Relaxed structures: P4/nmm BaHfN2(001) on Pnma SrZrO3(010)

2 cells of BaHfN2(001) on 1 of SrZrO3(010), with [1-10] along [001]; the film is strained by −0.1% and −0.8% in the plane and +0.7% along its normal. The learned potential PET-MAD placed the film on the substrate, for up to three pairs of terminations. DFT then relaxed up to 6 Å on each side of the interface, with the rest of the substrate held and the rest of the film rigid, and the same atoms of each slab alone.

The interface (12 Ba, 12 Hf, 24 N, 30 O, 10 Sr and 10 Zr atoms), relaxed in r2SCAN+rVV10:
98
Lattice="5.782 0 0 0 5.8258 0 0 0 57.6" pbc="T T F"
O 3.272 2.736 7.175
O 5.402 5.648 7.174
Sr 3.007 0.238 7.319
Sr 5.671 3.154 7.323
O 1.163 1.737 8.921
O 1.73 4.651 8.92
Zr 0.014 0.02 9.175
Zr 2.879 2.931 9.175
O 4.058 1.171 9.476
O 4.616 4.085 9.476
O 0.414 0.118 11.271
Sr 5.761 2.729 11.286
O 2.478 3.032 11.271
Sr 2.914 5.641 11.285
O 4.118 1.238 12.996
O 4.555 4.151 12.996
Zr 0 0 13.309
Zr 2.891 2.913 13.309
O 1.227 1.675 13.622
O 1.664 4.588 13.622
Sr 2.855 0.178 15.36
O 3.312 2.806 15.36
Sr 0.036 3.091 15.36
O 5.361 5.718 15.36
O 1.227 1.675 17.098
O 1.664 4.588 17.098
Zr 0 0 17.411
Zr 2.891 2.913 17.411
O 4.118 1.238 17.724
O 4.555 4.151 17.724
O 0.42 0.107 19.462
Sr 5.746 2.735 19.462
O 2.47 3.02 19.462
Sr 2.927 5.648 19.462
O 4.103 1.222 21.229
O 4.571 4.135 21.229
Zr 2.878 2.912 21.511
Zr 0.013 5.824 21.511
O 1.2 1.701 21.801
O 1.691 4.615 21.801
Sr 2.896 0.162 23.56
O 3.229 2.82 23.561
Sr 5.776 3.073 23.56
O 5.444 5.734 23.561
O 1.234 1.676 25.436
O 1.658 4.59 25.436
Zr 5.767 0.019 25.64
Zr 2.905 2.932 25.64
O 4.114 1.24 25.72
O 4.56 4.153 25.719
Ba 5.772 2.886 27.619
Ba 2.9 5.8 27.619
N 2.83 2.907 27.88
N 0.061 5.82 27.88
Hf 2.88 2.897 29.855
Hf 0.011 5.81 29.855
N 1.446 1.44 30.599
N 4.337 1.441 30.567
N 1.445 4.353 30.599
N 4.336 4.353 30.567
Hf 5.778 2.897 31.302
Hf 2.894 5.81 31.302
N 0 2.896 33.278
N 2.891 5.809 33.278
Ba 2.891 2.898 33.507
Ba 0 5.811 33.507
Ba 0 2.898 36.049
Ba 2.891 5.811 36.049
N 2.89 2.896 36.279
N 5.781 5.809 36.279
Hf 2.89 2.896 38.262
Hf 5.781 5.809 38.262
N 1.444 1.44 38.987
N 4.336 1.439 38.984
N 1.445 4.352 38.984
N 4.335 4.353 38.987
Hf 5.781 2.897 39.71
Hf 2.89 5.81 39.71
N 0 2.896 41.692
N 2.891 5.809 41.692
Ba 2.891 2.898 41.922
Ba 0 5.811 41.922
Ba 0 2.898 44.464
Ba 2.891 5.811 44.464
N 2.89 2.896 44.693
N 5.781 5.809 44.693
Hf 2.892 2.894 46.674
Hf 0.001 5.807 46.674
N 1.446 1.437 47.39
N 4.338 1.437 47.391
N 1.448 4.349 47.391
N 4.337 4.349 47.39
Hf 0 2.894 48.12
Hf 2.891 5.807 48.12
N 0.001 2.887 50.085
N 2.892 5.8 50.085
Ba 2.897 2.896 50.442
Ba 0.006 5.809 50.442

The strained slab of P4/nmm BaHfN2(001) alone (12 Ba, 12 Hf and 24 N atoms), relaxed in r2SCAN+rVV10:
48
Lattice="5.782 0 0 0 5.8258 0 0 0 36" pbc="T T F"
Ba 0.011 2.908 6.614
Ba 2.898 5.819 6.615
N 2.885 2.905 6.914
N 5.781 5.814 6.914
Hf 2.892 2.905 8.88
Hf 0.001 5.818 8.88
N 1.447 1.449 9.606
N 4.338 1.449 9.605
N 1.447 4.362 9.606
N 4.338 4.362 9.606
Hf 0.001 2.905 10.325
Hf 2.892 5.818 10.325
N 0 2.904 12.301
N 2.891 5.817 12.301
Ba 2.892 2.906 12.531
Ba 0.001 5.819 12.531
Ba 0.001 2.906 15.072
Ba 2.891 5.819 15.072
N 2.891 2.904 15.302
N 0 5.817 15.302
Hf 2.891 2.904 17.285
Hf 0 5.817 17.285
N 1.445 1.448 18.011
N 4.337 1.447 18.008
N 1.446 4.36 18.008
N 4.336 4.361 18.011
Hf 0 2.905 18.733
Hf 2.891 5.818 18.733
N 0 2.904 20.716
N 2.891 5.817 20.716
Ba 2.892 2.906 20.946
Ba 0.001 5.819 20.946
Ba 0.001 2.906 23.487
Ba 2.891 5.819 23.487
N 2.891 2.904 23.717
N 0 5.817 23.717
Hf 2.893 2.902 25.697
Hf 0.002 5.815 25.697
N 1.446 1.445 26.413
N 4.339 1.445 26.414
N 1.448 4.358 26.414
N 4.337 4.358 26.413
Hf 0.001 2.902 27.144
Hf 2.892 5.815 27.144
N 0.001 2.895 29.108
N 2.892 5.808 29.108
Ba 2.897 2.904 29.466
Ba 0.006 5.817 29.466

The interface (12 Ba, 12 Hf, 24 N, 30 O, 10 Sr and 10 Zr atoms), relaxed in r2SCAN+rVV10:
98
Lattice="5.782 0 0 0 5.8258 0 0 0 57.6" pbc="T T F"
O 4.189 1.306 6.9
O 4.484 4.22 6.894
Zr 5.714 0.023 7.172
Zr 2.957 2.938 7.172
O 1.35 1.535 7.395
O 1.542 4.449 7.396
Sr 2.829 0.134 9.015
Sr 0.061 3.045 9.014
O 3.302 2.832 9.126
O 5.373 5.742 9.125
O 1.225 1.672 10.852
O 1.665 4.585 10.853
Zr 2.884 2.901 11.183
Zr 0.005 5.813 11.184
O 4.118 1.238 11.483
O 4.555 4.151 11.483
O 0.42 0.107 13.22
Sr 5.746 2.735 13.22
O 2.47 3.02 13.22
Sr 2.927 5.648 13.22
O 4.118 1.238 14.958
O 4.555 4.151 14.958
Zr 0 0 15.271
Zr 2.891 2.913 15.271
O 1.227 1.675 15.584
O 1.664 4.588 15.584
Sr 2.855 0.178 17.322
O 3.312 2.806 17.322
Sr 0.036 3.091 17.322
O 5.361 5.718 17.322
O 1.227 1.675 19.06
O 1.664 4.588 19.06
Zr 0 0 19.373
Zr 2.891 2.913 19.373
O 4.118 1.238 19.686
O 4.555 4.151 19.686
O 0.42 0.109 21.418
Sr 5.749 2.734 21.413
O 2.471 3.022 21.418
Sr 2.923 5.647 21.413
O 4.103 1.225 23.192
O 4.569 4.138 23.192
Zr 0.013 0.011 23.484
Zr 2.877 2.924 23.484
O 1.197 1.708 23.759
O 1.694 4.62 23.76
Sr 2.955 0.193 25.423
Sr 5.716 3.105 25.423
O 3.24 2.79 25.523
O 5.432 5.704 25.522
Ba 5.762 0.127 28.003
Ba 2.909 3.04 28.002
N 2.845 0.118 28.135
N 0.043 3.031 28.135
Hf 2.878 0.125 30.111
Hf 0.01 3.038 30.111
N 4.335 1.583 30.819
N 4.335 4.496 30.819
N 1.445 1.583 30.854
N 1.444 4.496 30.854
Hf 5.777 0.127 31.564
Hf 2.893 3.039 31.564
N 5.78 0.127 33.538
N 2.889 3.04 33.538
Ba 2.89 0.128 33.768
Ba 5.781 3.041 33.768
Ba 5.781 0.128 36.31
Ba 2.89 3.041 36.31
N 2.889 0.127 36.54
N 5.78 3.039 36.54
Hf 2.889 0.127 38.523
Hf 5.78 3.039 38.523
N 1.444 1.582 39.245
N 4.334 1.584 39.248
N 1.443 4.497 39.248
N 4.335 4.495 39.245
Hf 5.78 0.127 39.971
Hf 2.889 3.04 39.971
N 5.78 0.127 41.953
N 2.889 3.04 41.953
Ba 2.89 0.128 42.183
Ba 5.781 3.041 42.183
Ba 5.781 0.128 44.725
Ba 2.89 3.041 44.725
N 2.889 0.127 44.954
N 5.78 3.039 44.954
Hf 2.891 0.124 46.935
Hf 0 3.037 46.935
N 1.446 1.58 47.651
N 4.336 1.58 47.651
N 1.445 4.493 47.651
N 4.337 4.493 47.651
Hf 5.781 0.124 48.381
Hf 2.89 3.037 48.381
N 0 0.117 50.345
N 2.891 3.03 50.345
Ba 2.895 0.127 50.703
Ba 0.004 3.039 50.703
